Relaxed structures from a DFT study of interstitial N at the coincidence interface of NiAl(110) with bcc Ta(110)

They can include metastable forms and reference structures, such as a clean host or a free molecule. Learned potentials proposed many of the starting structures, and made any amorphous part.

A periodic cell (Al48NNi48Ta36), relaxed in r2SCAN with the first 21 atoms held:
133
Lattice="8.5906 0 0 2.8635 8.0993 0 1.9081 0.719 25.8135" pbc="T T T"
Ta 4.364 1.773 21.035
Ta 7.228 1.773 21.035
Ta 10.091 1.773 21.035
Ta 4.667 7.039 21.037
Ta 7.531 7.039 21.037
Ta 10.395 7.039 21.037
Ta 3.089 4.404 21.104
Ta 5.953 4.404 21.104
Ta 8.816 4.404 21.104
Ni 4.522 8.462 23.332
Ni 7.386 8.462 23.332
Ni 10.249 8.462 23.332
Al 3.049 2.422 23.39
Al 5.913 2.422 23.39
Al 8.776 2.422 23.39
Ni 4.52 4.415 23.36
Ni 7.384 4.415 23.36
Ni 10.247 4.415 23.36
Al 5.99 6.406 23.39
Al 8.854 6.406 23.39
Al 11.718 6.406 23.39
Al 1.177 1.678 1.604
Al 4.041 1.678 1.604
Al 6.905 1.679 1.604
Ni 2.612 3.702 1.607
Ni 5.475 3.703 1.607
Ni 8.339 3.704 1.608
Al 4.046 5.728 1.606
Al 6.91 5.728 1.606
Al 9.774 5.728 1.606
Ni 5.475 7.752 1.599
Ni 8.339 7.753 1.597
Ni 11.203 7.753 1.597
Ni 2.61 1.679 3.627
Ni 5.475 1.68 3.626
Ni 8.339 1.681 3.627
Al 4.043 3.709 3.626
Al 6.907 3.709 3.626
Al 9.771 3.71 3.626
Ni 2.612 5.737 3.627
Ni 5.475 5.737 3.629
Ni 8.34 5.737 3.628
Al 4.043 7.757 3.621
Al 6.907 7.757 3.62
Al 9.772 7.757 3.621
Al 1.18 1.689 5.648
Al 4.041 1.689 5.645
Al 6.909 1.689 5.646
Ni 2.61 3.71 5.647
Ni 5.475 3.711 5.645
Ni 8.341 3.71 5.645
Ni 5.474 7.766 5.638
Ni 8.339 7.765 5.638
Ni 11.204 7.766 5.641
Al 4.043 5.738 5.652
Al 6.907 5.738 5.651
Al 9.772 5.738 5.652
Ni 2.608 1.693 7.67
Ni 5.475 1.693 7.658
Ni 8.343 1.694 7.67
Al 4.042 3.721 7.665
Al 6.904 3.719 7.662
Al 9.767 3.719 7.671
Ni 2.612 5.744 7.683
Ni 5.476 5.745 7.679
Ni 8.338 5.741 7.679
Al 4.046 7.768 7.669
Al 6.909 7.767 7.66
Al 9.772 7.765 7.663
Al 4.06 1.699 9.675
Al 6.889 1.697 9.675
Al 9.77 1.698 9.716
Ni 2.615 3.705 9.686
Ni 5.471 3.711 9.689
Ni 8.315 3.703 9.688
Al 6.907 5.749 9.696
Al 9.774 5.739 9.702
Al 4.039 5.758 9.702
Ni 5.498 7.793 9.686
Ni 8.341 7.786 9.687
Ni 11.199 7.791 9.686
Ni 2.693 1.718 11.669
Ni 5.474 1.704 11.741
Ni 8.255 1.689 11.67
Al 9.727 3.736 11.693
Al 4.024 3.775 11.695
Al 6.876 3.761 11.725
Ni 8.333 5.746 11.729
Ni 5.48 5.759 11.729
Al 6.937 7.745 11.727
Al 9.788 7.731 11.695
Al 4.088 7.77 11.694
Ni 11.202 5.754 11.773
Ta 5.338 3.123 14.042
Ta 2.513 3.241 14.025
Ta 4.069 5.765 14.002
Ta 6.904 5.76 13.99
Ta 9.738 5.759 14.003
Ta 11.303 8.279 14.026
Ta 8.479 8.395 14.046
Ta 8.191 3.095 14.071
Ta 5.627 8.417 14.077
N 9.774 1.708 14.313
Ta 4.075 1.71 16.393
Ta 6.9 1.7 16.392
Ta 9.784 1.704 16.392
Ta 3.129 4.436 16.439
Ta 5.992 4.419 16.408
Ta 8.842 4.44 16.431
Ta 4.951 7.077 16.442
Ta 7.801 7.1 16.417
Ta 10.661 7.085 16.449
Ta 5.042 3.076 18.7
Ta 7.909 3.073 18.704
Ta 10.777 3.085 18.723
Ta 4.005 5.741 18.723
Ta 6.871 5.738 18.702
Ta 9.731 5.74 18.724
Ta 8.797 8.458 18.747
Ta 5.936 8.461 18.752
Ta 11.656 8.453 18.775
Ni 4.51 2.37 25.397
Ni 7.374 2.37 25.397
Ni 10.237 2.369 25.397
Al 5.952 4.417 25.399
Al 8.816 4.418 25.4
Al 11.679 4.418 25.399
Ni 4.53 6.465 25.398
Ni 7.394 6.465 25.398
Ni 10.257 6.465 25.398
Al 5.953 8.467 25.378
Al 8.816 8.467 25.379
Al 11.68 8.467 25.378

A periodic cell (Al48NNi48Ta36), relaxed in r2SCAN with the first 21 atoms held:
133
Lattice="8.5906 0 0 2.8635 8.0993 0 1.9081 0.719 25.8135" pbc="T T T"
Ta 4.364 1.773 21.035
Ta 7.228 1.773 21.035
Ta 10.091 1.773 21.035
Ta 4.667 7.039 21.037
Ta 7.531 7.039 21.037
Ta 10.395 7.039 21.037
Ta 3.089 4.404 21.104
Ta 5.953 4.404 21.104
Ta 8.816 4.404 21.104
Ni 4.522 8.462 23.332
Ni 7.386 8.462 23.332
Ni 10.249 8.462 23.332
Al 3.049 2.422 23.39
Al 5.913 2.422 23.39
Al 8.776 2.422 23.39
Ni 4.52 4.415 23.36
Ni 7.384 4.415 23.36
Ni 10.247 4.415 23.36
Al 5.99 6.406 23.39
Al 8.854 6.406 23.39
Al 11.718 6.406 23.39
Al 1.129 1.559 1.604
Al 3.994 1.558 1.605
Al 6.857 1.559 1.605
Ni 2.564 3.579 1.606
Ni 5.427 3.58 1.606
Ni 8.291 3.58 1.607
Al 3.998 5.609 1.603
Al 6.863 5.609 1.603
Al 9.727 5.608 1.603
Ni 5.427 7.635 1.596
Ni 8.293 7.635 1.597
Ni 11.155 7.635 1.595
Ni 2.539 1.496 3.628
Ni 5.403 1.497 3.629
Ni 8.267 1.5 3.63
Al 3.972 3.526 3.625
Al 6.835 3.527 3.625
Al 9.7 3.527 3.625
Ni 2.54 5.55 3.625
Ni 5.403 5.551 3.622
Ni 8.27 5.551 3.623
Al 3.97 7.576 3.618
Al 6.836 7.575 3.616
Al 9.701 7.577 3.619
Al 3.947 1.453 5.649
Ni 2.516 3.475 5.646
Ni 5.38 3.475 5.646
Ni 8.244 3.48 5.643
Al 3.949 5.502 5.646
Al 6.811 5.503 5.64
Al 9.678 5.503 5.647
Ni 5.379 7.533 5.628
Ni 8.245 7.534 5.628
Ni 11.109 7.534 5.637
Al 1.085 1.453 5.652
Al 6.813 1.453 5.652
Al 6.787 7.471 7.646
Ni 2.493 1.409 7.68
Ni 5.351 1.403 7.676
Ni 8.221 1.4 7.681
Al 3.923 3.421 7.665
Al 6.787 3.416 7.666
Al 9.648 3.419 7.664
Ni 2.499 5.44 7.672
Ni 5.363 5.438 7.665
Ni 8.213 5.436 7.659
Al 3.931 7.47 7.659
Al 9.653 7.467 7.657
Al 3.897 1.332 9.714
Al 6.737 1.323 9.696
Al 9.626 1.327 9.709
Ni 2.459 3.348 9.691
Ni 5.325 3.343 9.689
Ni 8.191 3.328 9.693
Al 3.925 5.382 9.688
Al 6.764 5.372 9.695
Al 9.625 5.37 9.673
Ni 5.358 7.417 9.669
Ni 8.185 7.399 9.654
Ni 11.071 7.405 9.682
Al 9.619 7.338 11.624
Ni 8.105 1.301 11.715
Al 3.853 3.339 11.699
Al 6.715 3.327 11.696
Al 9.576 3.306 11.743
Ni 8.194 5.286 11.715
Ni 11.052 5.292 11.667
Al 6.8 7.343 11.678
Al 3.952 7.357 11.654
Ni 2.432 1.324 11.766
Ni 5.268 1.321 11.809
Ni 5.327 5.298 11.779
Ta 9.652 5.599 13.943
Ta 9.255 0.69 13.981
Ta 3.963 5.842 14.022
Ta 6.852 5.774 14.019
Ta 3.448 0.494 14.066
Ta 6.325 0.453 14.067
Ta 2.389 3.15 14.1
Ta 5.2 3.152 14.068
Ta 8.015 3.159 14.094
N 10.871 7.194 14.278
Ta 4.205 1.76 16.433
Ta 3.172 4.457 16.44
Ta 6.022 4.467 16.413
Ta 8.893 4.454 16.441
Ta 7.933 7.148 16.387
Ta 5.107 7.173 16.393
Ta 10.82 7.165 16.359
Ta 7.054 1.775 16.451
Ta 9.936 1.776 16.462
Ta 5.089 3.101 18.713
Ta 7.957 3.096 18.726
Ta 10.819 3.099 18.732
Ta 4.054 5.767 18.703
Ta 6.924 5.759 18.7
Ta 9.778 5.755 18.713
Ta 6.012 8.479 18.758
Ta 8.878 8.476 18.756
Ta 11.743 8.485 18.771
Ni 4.487 2.321 25.397
Ni 7.35 2.322 25.397
Ni 10.213 2.321 25.397
Al 5.927 4.367 25.398
Al 8.791 4.367 25.399
Al 11.654 4.366 25.399
Ni 4.507 6.417 25.396
Ni 7.37 6.417 25.397
Ni 10.235 6.417 25.397
Al 5.928 8.417 25.377
Al 8.792 8.417 25.379
Al 11.655 8.418 25.378

A periodic cell (Al48NNi48Ta36), relaxed in r2SCAN with the first 21 atoms held:
133
Lattice="8.5906 0 0 2.8635 8.0993 0 1.9081 0.719 25.8135" pbc="T T T"
Ta 4.364 1.773 21.035
Ta 7.228 1.773 21.035
Ta 10.091 1.773 21.035
Ta 4.667 7.039 21.037
Ta 7.531 7.039 21.037
Ta 10.395 7.039 21.037
Ta 3.089 4.404 21.104
Ta 5.953 4.404 21.104
Ta 8.816 4.404 21.104
Ni 4.522 8.462 23.332
Ni 7.386 8.462 23.332
Ni 10.249 8.462 23.332
Al 3.049 2.422 23.39
Al 5.913 2.422 23.39
Al 8.776 2.422 23.39
Ni 4.52 4.415 23.36
Ni 7.384 4.415 23.36
Ni 10.247 4.415 23.36
Al 5.99 6.406 23.39
Al 8.854 6.406 23.39
Al 11.718 6.406 23.39
Al 1.227 1.798 1.607
Al 4.091 1.799 1.607
Al 6.954 1.799 1.607
Ni 2.662 3.827 1.605
Ni 5.525 3.828 1.606
Ni 8.39 3.828 1.605
Al 4.095 5.849 1.602
Al 6.959 5.849 1.602
Al 9.824 5.848 1.602
Ni 5.526 7.872 1.598
Ni 8.389 7.871 1.598
Ni 11.252 7.872 1.597
Ni 2.686 1.861 3.635
Ni 5.55 1.864 3.633
Ni 8.414 1.865 3.632
Al 4.116 3.889 3.625
Al 6.981 3.89 3.622
Al 9.847 3.89 3.624
Ni 2.686 5.922 3.622
Ni 5.548 5.921 3.62
Ni 8.415 5.921 3.618
Al 4.117 7.94 3.62
Al 6.982 7.94 3.62
Al 9.845 7.941 3.621
Ni 2.709 3.943 5.645
Ni 5.573 3.943 5.636
Ni 8.439 3.944 5.636
Al 4.14 5.972 5.645
Al 7.007 5.973 5.639
Al 9.868 5.974 5.644
Ni 5.573 7.995 5.637
Ni 8.437 8 5.64
Ni 11.302 7.999 5.64
Al 1.278 1.925 5.655
Al 4.141 1.925 5.655
Al 7.007 1.925 5.652
Al 7.031 4.015 7.65
Ni 2.734 1.988 7.686
Ni 5.603 1.984 7.681
Ni 8.462 1.978 7.686
Al 4.165 4.019 7.66
Al 9.887 4.016 7.662
Ni 2.728 6.046 7.668
Ni 5.604 6.05 7.655
Ni 8.455 6.048 7.662
Al 4.17 8.067 7.662
Al 7.03 8.07 7.665
Al 9.894 8.065 7.664
Al 4.216 2.073 9.701
Al 7.058 2.064 9.718
Al 9.919 2.069 9.713
Ni 2.747 4.091 9.682
Ni 5.634 4.095 9.656
Ni 8.46 4.078 9.672
Al 4.194 6.125 9.671
Al 7.053 6.124 9.694
Al 9.893 6.114 9.688
Ni 11.36 8.149 9.69
Ni 5.627 8.169 9.693
Ni 8.493 8.153 9.689
Al 4.199 4.163 11.624
Ni 2.848 2.102 11.72
Al 9.87 4.146 11.655
Al 7.019 4.159 11.682
Ni 5.622 6.216 11.716
Ni 11.36 6.211 11.663
Al 4.242 8.197 11.744
Al 7.102 8.175 11.698
Al 9.965 8.161 11.702
Ni 5.687 2.083 11.81
Ni 8.523 2.082 11.77
Ni 8.491 6.204 11.778
Ta 4.164 5.908 13.945
Ta 10.28 2.721 13.988
Ta 6.965 5.746 14.023
Ta 9.853 5.68 14.022
Ta 7.493 2.906 14.07
Ta 4.619 2.951 14.064
Ta 5.8 8.352 14.097
Ta 8.617 8.357 14.073
Ta 11.433 8.352 14.102
N 2.94 4.315 14.276
Ta 3.927 1.629 16.446
Ta 6.777 1.642 16.429
Ta 2.984 4.35 16.356
Ta 8.697 4.341 16.384
Ta 5.87 4.363 16.379
Ta 7.775 7.043 16.425
Ta 9.638 1.625 16.46
Ta 4.907 7.056 16.453
Ta 10.627 7.052 16.452
Ta 10.693 3.047 18.719
Ta 4.966 3.057 18.706
Ta 7.835 3.057 18.707
Ta 3.97 5.716 18.724
Ta 6.824 5.71 18.711
Ta 9.694 5.706 18.714
Ta 5.893 8.427 18.773
Ta 8.756 8.426 18.755
Ta 11.618 8.424 18.776
Ni 4.535 2.42 25.399
Ni 7.398 2.419 25.399
Ni 10.262 2.419 25.399
Al 5.978 4.468 25.398
Al 8.841 4.468 25.399
Al 11.705 4.468 25.398
Ni 4.555 6.514 25.394
Ni 7.418 6.513 25.395
Ni 10.282 6.513 25.395
Al 5.978 8.519 25.378
Al 8.841 8.518 25.378
Al 11.705 8.518 25.378

A periodic cell (Al48NNi48Ta36), relaxed in r2SCAN with the first 21 atoms held:
133
Lattice="8.5906 0 0 2.8635 8.0993 0 1.9081 0.719 25.8135" pbc="T T T"
Ta 4.364 1.773 21.035
Ta 7.228 1.773 21.035
Ta 10.091 1.773 21.035
Ta 4.667 7.039 21.037
Ta 7.531 7.039 21.037
Ta 10.395 7.039 21.037
Ta 3.089 4.404 21.104
Ta 5.953 4.404 21.104
Ta 8.816 4.404 21.104
Ni 4.522 8.462 23.332
Ni 7.386 8.462 23.332
Ni 10.249 8.462 23.332
Al 3.049 2.422 23.39
Al 5.913 2.422 23.39
Al 8.776 2.422 23.39
Ni 4.52 4.415 23.36
Ni 7.384 4.415 23.36
Ni 10.247 4.415 23.36
Al 5.99 6.406 23.39
Al 8.854 6.406 23.39
Al 11.718 6.406 23.39
Al 1.178 1.656 1.611
Al 4.041 1.656 1.611
Al 6.904 1.656 1.612
Ni 2.611 3.68 1.607
Ni 5.476 3.682 1.61
Ni 8.34 3.679 1.607
Al 4.046 5.705 1.603
Al 6.911 5.705 1.603
Al 9.774 5.705 1.603
Ni 5.476 7.731 1.6
Ni 8.34 7.73 1.599
Ni 11.202 7.731 1.6
Ni 2.612 1.641 3.64
Ni 5.474 1.645 3.642
Ni 8.34 1.643 3.642
Al 4.041 3.671 3.628
Al 6.908 3.672 3.628
Al 9.772 3.672 3.628
Ni 2.611 5.702 3.623
Ni 5.475 5.699 3.62
Ni 8.341 5.701 3.622
Al 4.044 7.722 3.623
Al 6.908 7.722 3.622
Al 9.77 7.724 3.624
Ni 5.473 3.664 5.648
Ni 8.341 3.662 5.649
Al 4.044 5.692 5.643
Al 6.908 5.691 5.636
Al 9.77 5.693 5.645
Ni 5.477 7.715 5.636
Ni 8.335 7.724 5.644
Ni 11.205 7.722 5.644
Al 1.185 1.642 5.664
Al 4.039 1.644 5.665
Al 6.905 1.643 5.66
Ni 2.612 3.666 5.652
Ni 5.486 5.688 7.647
Ni 8.326 5.691 7.65
Ni 5.471 1.637 7.69
Ni 8.342 1.637 7.682
Ni 2.61 1.65 7.71
Al 4.039 3.662 7.676
Al 6.905 3.659 7.665
Al 9.766 3.664 7.674
Ni 2.615 5.696 7.654
Al 4.054 7.715 7.67
Al 6.906 7.718 7.675
Al 9.771 7.712 7.67
Al 9.74 5.671 9.649
Al 4.038 1.623 9.735
Al 6.909 1.615 9.714
Al 9.761 1.626 9.728
Ni 2.597 3.644 9.724
Ni 5.48 3.614 9.689
Ni 8.311 3.619 9.691
Al 4.079 5.669 9.65
Al 6.911 5.676 9.686
Ni 5.487 7.719 9.71
Ni 8.347 7.72 9.708
Ni 11.217 7.714 9.694
Ni 11.204 5.531 11.542
Al 4.03 3.642 11.707
Al 6.853 3.681 11.706
Al 9.696 3.662 11.71
Ni 5.515 5.671 11.718
Ni 8.325 5.67 11.736
Al 4.094 7.66 11.717
Al 6.963 7.67 11.733
Al 9.833 7.66 11.715
Ni 2.589 1.618 11.796
Ni 5.485 1.617 11.783
Ni 8.307 1.652 11.772
N 11.284 6.792 12.915
Ta 4.095 5.68 14.024
Ta 6.914 5.762 14.001
Ta 9.798 5.764 14.011
Ta 2.414 3.131 14.081
Ta 5.294 3.081 14.081
Ta 8.141 3.16 14.076
Ta 5.727 8.434 14.101
Ta 8.547 8.411 14.121
Ta 11.483 8.453 14.134
Ta 4.071 1.708 16.402
Ta 6.933 1.722 16.39
Ta 9.806 1.725 16.399
Ta 3.122 4.425 16.422
Ta 5.982 4.432 16.4
Ta 8.845 4.436 16.415
Ta 4.957 7.106 16.421
Ta 7.82 7.106 16.431
Ta 10.682 7.111 16.451
Ta 5.045 3.079 18.703
Ta 7.908 3.079 18.701
Ta 10.772 3.073 18.701
Ta 4.011 5.744 18.702
Ta 6.871 5.746 18.7
Ta 9.734 5.742 18.709
Ta 5.938 8.465 18.756
Ta 8.804 8.466 18.755
Ta 11.668 8.468 18.754
Ni 4.511 2.361 25.399
Ni 7.374 2.361 25.401
Ni 10.237 2.361 25.401
Al 5.952 4.407 25.401
Al 8.815 4.407 25.4
Al 11.679 4.407 25.4
Ni 4.53 6.456 25.396
Ni 7.394 6.457 25.396
Ni 10.257 6.456 25.396
Al 5.953 8.459 25.38
Al 8.816 8.459 25.38
Al 11.68 8.459 25.38

A periodic cell (Al48NNi48Ta36), relaxed in r2SCAN with the first 21 atoms held:
133
Lattice="8.5906 0 0 2.8635 8.0993 0 1.9081 0.719 25.8135" pbc="T T T"
Ta 4.364 1.773 21.035
Ta 7.228 1.773 21.035
Ta 10.091 1.773 21.035
Ta 4.667 7.039 21.037
Ta 7.531 7.039 21.037
Ta 10.395 7.039 21.037
Ta 3.089 4.404 21.104
Ta 5.953 4.404 21.104
Ta 8.816 4.404 21.104
Ni 4.522 8.462 23.332
Ni 7.386 8.462 23.332
Ni 10.249 8.462 23.332
Al 3.049 2.422 23.39
Al 5.913 2.422 23.39
Al 8.776 2.422 23.39
Ni 4.52 4.415 23.36
Ni 7.384 4.415 23.36
Ni 10.247 4.415 23.36
Al 5.99 6.406 23.39
Al 8.854 6.406 23.39
Al 11.718 6.406 23.39
Al 1.177 1.702 1.611
Al 4.041 1.702 1.612
Al 6.904 1.702 1.611
Ni 2.612 3.727 1.61
Ni 5.474 3.728 1.609
Ni 8.339 3.727 1.609
Al 4.045 5.752 1.603
Al 6.909 5.752 1.603
Al 9.774 5.752 1.603
Ni 5.475 7.776 1.597
Ni 8.338 7.775 1.6
Ni 11.203 7.776 1.598
Ni 2.61 1.718 3.642
Ni 5.475 1.718 3.643
Ni 8.338 1.72 3.641
Al 4.043 3.744 3.63
Al 6.906 3.745 3.628
Al 9.77 3.746 3.629
Ni 2.612 5.774 3.623
Ni 5.473 5.775 3.621
Ni 8.34 5.778 3.619
Al 4.042 7.796 3.623
Al 6.906 7.796 3.622
Al 9.773 7.797 3.623
Ni 8.336 3.763 5.645
Al 4.044 5.784 5.644
Al 6.905 5.786 5.635
Al 9.77 5.785 5.642
Ni 5.473 7.816 5.641
Ni 8.34 7.814 5.64
Ni 11.202 7.811 5.645
Al 1.174 1.737 5.665
Al 4.043 1.737 5.661
Al 6.911 1.735 5.666
Ni 2.608 3.757 5.652
Ni 5.478 3.754 5.653
Ni 5.488 5.796 7.649
Ni 8.326 5.8 7.646
Ni 8.34 1.737 7.712
Ni 2.608 1.752 7.684
Ni 5.477 1.751 7.691
Al 4.042 3.775 7.674
Al 6.907 3.769 7.679
Al 9.76 3.772 7.673
Ni 2.608 5.792 7.652
Al 4.047 7.823 7.672
Al 6.908 7.829 7.663
Al 9.774 7.826 7.672
Al 4.074 5.825 9.649
Al 9.734 5.827 9.648
Al 4.039 1.781 9.717
Al 6.909 1.773 9.736
Al 9.777 1.77 9.73
Ni 2.596 3.782 9.698
Ni 5.465 3.776 9.711
Ni 8.326 3.776 9.713
Al 6.902 5.82 9.686
Ni 5.501 7.878 9.69
Ni 8.332 7.881 9.687
Ni 11.215 7.853 9.721
Ni 11.197 5.971 11.536
Al 3.98 3.846 11.718
Al 6.854 3.834 11.732
Al 9.722 3.844 11.72
Ni 5.49 5.831 11.737
Ni 8.302 5.83 11.715
Al 4.116 7.839 11.712
Al 6.961 7.821 11.707
Al 9.783 7.862 11.709
Ni 2.637 1.753 11.776
Ni 5.46 1.789 11.784
Ni 8.354 1.787 11.797
N 2.528 4.725 12.919
Ta 4.016 5.759 14.01
Ta 6.903 5.763 13.999
Ta 9.723 5.849 14.024
Ta 2.348 3.062 14.131
Ta 5.285 3.11 14.115
Ta 8.099 3.089 14.101
Ta 5.68 8.358 14.08
Ta 8.524 8.441 14.085
Ta 11.407 8.393 14.086
Ta 4.055 1.688 16.386
Ta 6.92 1.701 16.402
Ta 9.774 1.683 16.401
Ta 3.119 4.412 16.441
Ta 5.981 4.415 16.422
Ta 8.847 4.415 16.41
Ta 4.958 7.084 16.426
Ta 7.821 7.088 16.412
Ta 10.683 7.095 16.432
Ta 5.041 3.065 18.706
Ta 7.905 3.067 18.708
Ta 10.766 3.063 18.706
Ta 4.011 5.737 18.71
Ta 6.874 5.732 18.701
Ta 9.734 5.734 18.702
Ta 5.939 8.453 18.747
Ta 11.667 8.457 18.748
Ta 8.802 8.454 18.75
Ni 4.51 2.38 25.401
Ni 7.374 2.38 25.401
Ni 10.237 2.38 25.4
Al 5.951 4.427 25.401
Al 8.815 4.427 25.401
Al 11.679 4.427 25.401
Ni 4.53 6.475 25.396
Ni 7.393 6.475 25.396
Ni 10.257 6.474 25.396
Al 5.952 8.479 25.378
Al 8.816 8.478 25.379
Al 11.679 8.478 25.38

A slab (Al48NNi48Ta36), relaxed in r2SCAN with the first 21 atoms held:
133
Lattice="8.5906 0 0 2.8635 8.0993 0 0 0 36.48" pbc="T T F"
Ta 1.503 1.775 13.38
Ta 4.367 1.775 13.38
Ta 7.23 1.775 13.38
Ta 3.086 4.408 13.448
Ta 5.95 4.408 13.448
Ta 8.814 4.408 13.448
Ta 4.67 7.041 13.38
Ta 7.533 7.041 13.38
Ta 10.397 7.041 13.38
Ni 1.654 0.359 15.676
Ni 4.518 0.359 15.676
Ni 7.381 0.359 15.676
Al 3.048 2.416 15.734
Al 5.911 2.416 15.734
Al 8.775 2.416 15.734
Ni 1.654 4.408 15.704
Ni 4.518 4.408 15.704
Ni 7.382 4.408 15.704
Al 3.125 6.4 15.734
Al 5.989 6.4 15.734
Al 8.852 6.4 15.734
N 1.175 1.712 6.248
Ta 8.585 0.095 6.425
Ta 2.355 3.328 6.419
Ta 6.9 5.774 6.441
Ta 2.973 0.418 6.515
Ta 5.839 0.356 6.461
Ta 7.967 2.998 6.511
Ta 5.099 3.058 6.46
Ta 4.134 5.723 6.481
Ta 9.674 5.821 6.487
Ta 1.188 1.713 8.68
Ta 4.052 1.726 8.731
Ta 6.914 1.695 8.732
Ta 5.98 4.408 8.722
Ta 8.824 4.42 8.734
Ta 4.966 7.11 8.746
Ta 7.808 7.119 8.737
Ta 3.125 4.444 8.792
Ta 10.661 7.082 8.809
Ta 2.165 3.067 11.039
Ta 5.035 3.078 11.046
Ta 7.907 3.072 11.036
Ta 6.87 5.739 11.047
Ta 0.222 0.37 11.09
Ta 3.075 0.366 11.083
Ta 5.939 0.363 11.1
Ta 4.007 5.745 11.055
Ta 9.727 5.739 11.061
Al 0.223 0.358 17.729
Al 3.086 0.358 17.729
Al 5.95 0.358 17.729
Ni 1.644 2.36 17.746
Ni 4.508 2.36 17.747
Ni 7.372 2.36 17.746
Al 3.086 4.408 17.749
Al 5.95 4.408 17.749
Al 8.813 4.408 17.749
Ni 4.528 6.455 17.746
Ni 7.392 6.456 17.746
Ni 10.255 6.456 17.746
Ni 1.654 0.358 19.766
Ni 4.518 0.358 19.766
Ni 7.382 0.358 19.766
Al 3.084 2.383 19.771
Al 5.947 2.383 19.771
Al 8.811 2.383 19.771
Ni 1.655 4.407 19.775
Ni 4.518 4.407 19.775
Ni 7.382 4.407 19.775
Al 3.089 6.432 19.771
Al 5.952 6.432 19.771
Al 8.816 6.432 19.771
Al 0.223 0.358 21.793
Al 3.086 0.358 21.793
Al 5.95 0.358 21.793
Ni 1.654 2.378 21.795
Ni 4.518 2.379 21.795
Ni 7.381 2.379 21.795
Al 3.086 4.407 21.798
Al 5.95 4.407 21.798
Al 8.813 4.407 21.798
Ni 4.519 6.436 21.795
Ni 7.382 6.436 21.795
Ni 10.246 6.436 21.795
Ni 1.654 0.358 23.816
Ni 4.518 0.358 23.816
Ni 7.382 0.358 23.816
Al 3.086 2.383 23.823
Al 5.95 2.383 23.823
Al 8.813 2.383 23.823
Ni 1.654 4.407 23.824
Ni 4.518 4.407 23.823
Ni 7.382 4.407 23.824
Al 3.086 6.432 23.823
Al 5.95 6.432 23.823
Al 8.813 6.432 23.823
Al 0.223 0.358 25.839
Al 3.086 0.358 25.839
Al 5.95 0.358 25.839
Al 3.086 4.407 25.843
Al 5.95 4.407 25.843
Al 8.813 4.407 25.843
Ni 1.654 2.382 25.86
Ni 4.518 2.382 25.86
Ni 7.381 2.382 25.86
Ni 4.518 6.432 25.86
Ni 7.382 6.432 25.86
Ni 10.245 6.432 25.86
Ni 1.654 0.357 27.851
Ni 4.518 0.357 27.851
Ni 7.382 0.357 27.851
Al 3.086 2.382 27.878
Al 5.95 2.382 27.877
Al 8.813 2.382 27.878
Ni 1.654 4.407 27.855
Ni 4.518 4.407 27.855
Ni 7.381 4.407 27.855
Al 3.086 6.432 27.878
Al 5.95 6.432 27.878
Al 8.813 6.432 27.878
Ni 1.654 2.382 29.791
Ni 4.518 2.382 29.791
Ni 7.381 2.382 29.791
Ni 4.518 6.432 29.791
Ni 7.382 6.432 29.791
Ni 10.245 6.432 29.791
Al 0.223 0.357 29.972
Al 3.086 0.357 29.973
Al 5.95 0.357 29.973
Al 3.086 4.407 29.974
Al 5.95 4.407 29.974
Al 8.813 4.407 29.974
